Crystal record: Ba4Ru2SO7 (C2/m)

This crystal was derived from Ba2MoO4 (I4/mmm; itself a constructed crystal) by replacing 12.5% of the O by S in an ordered pattern, then replacing Mo by Ru.

How was it computed?
We optimised the atoms and lattice with plane-wave r2SCAN in our DFT code, keeping the symmetry. For comparison we relaxed it with the hybrid HSE06 (our DFT code), PBEsol (our DFT code) and the machine-learned potential PET-MAD-S 1.6.

Computing times, on virtual CPUs of a shared AMD EPYC server
Method | k-points | One run
r2SCAN (our DFT code) | 6×6×6 | 2 min on 1 CPU
r2SCAN (VASP) | 6×6×6 | not given
PBEsol (our DFT code) | 6×6×6 | 85 s on 1 CPU
mBEEF (VASP) | 6×6×6 | not given
r2SCAN+rVV10 (our DFT code) | 6×6×6 | 90 s on 4 CPUs
HSE06 (our DFT code) | 6×6×6 | 73 s on 8 CPUs
PET-MAD-S 1.6 | n/a | under 1 s on 1 CPU
PBEsol+DMFT (w2dynamics) | 6×6×6 | not given
One run is the wall time to compute the 14-atom cell from scratch, at fixed geometry with those k-points, plus any analysis of its bands, orbitals and charges, which differs between methods. DMFT's k-points and times are for primitive cells, which can have fewer atoms, and one run covers its bands and all the iterations of its loop.

The formation energy's elemental references include the S8 molecule. HSE06 tends to make a metal's bands too wide and its moments too large, so a GGA is often nearer to measurement. The density of states is a broadened average over interpolated bands, and can be 20% or more from the value at the Fermi level itself. A review of the runs doubts the band gap from HSE06 (our DFT code), as a missing or small moment may come from starting with too little spin, or none.

Where are the atoms?
Monoclinic, C2/m (No. 12), with a = 5.838 Å, b = 13.579 Å, c = 5.817 Å, β = 95.2°
S 2c (0, 0, 1/2)
O 2b (0, 1/2, 0), 2a (0, 0, 0), 2d (0, 1/2, 1/2), 8j (0.268, 0.1538, 0.233)
Ru 4i (0.264, 0, 0.235)
Ba 8j (0.234, 0.3483, 0.239)

What is known of its stability?
At 0 K, PBEsol finds it unstable, with imaginary vibration at the zone centre (down to 70i cm⁻¹).

What does the calculation predict?
Formation energy (eV/atom): r2SCAN gives −2.032, HSE06 gives −1.801, PBEsol gives −1.918
Volume per atom (Å³): r2SCAN gives 16.40, HSE06 gives 16.28, PBEsol gives 15.93, PET-MAD-S 1.6 gives 16.42
Bulk modulus (GPa): PBEsol gives 113, PET-MAD-S 1.6 gives 93
Density of states within 0.4 eV of E_F (states/eV per atom): r2SCAN gives 0.54, HSE06 gives 0.22, PBEsol gives 0.54
Shear modulus (GPa): PBEsol gives 43, PET-MAD-S 1.6 gives 39
Debye temperature from elasticity (K): PBEsol gives 336, PET-MAD-S 1.6 gives 323

It has no band gap in r2SCAN, and the states at the Fermi level are mainly Ru d and O p. It has none in HSE06 either. Dynamical mean-field theory (PBEsol+DMFT in w2dynamics; U = 4.8 eV and J = 0.62 eV on Ru d; a static U of 8 eV on O p and 3 eV on S p) describes the paramagnet at 600 K. Such results depend on U and J, and some true Mott insulators stay metals. The paramagnet is a metal whose quasiparticles are damped, so its mass enhancement is rough. It has a mass enhancement of 1.9 and unscreened d moments of up to 0.9 μB.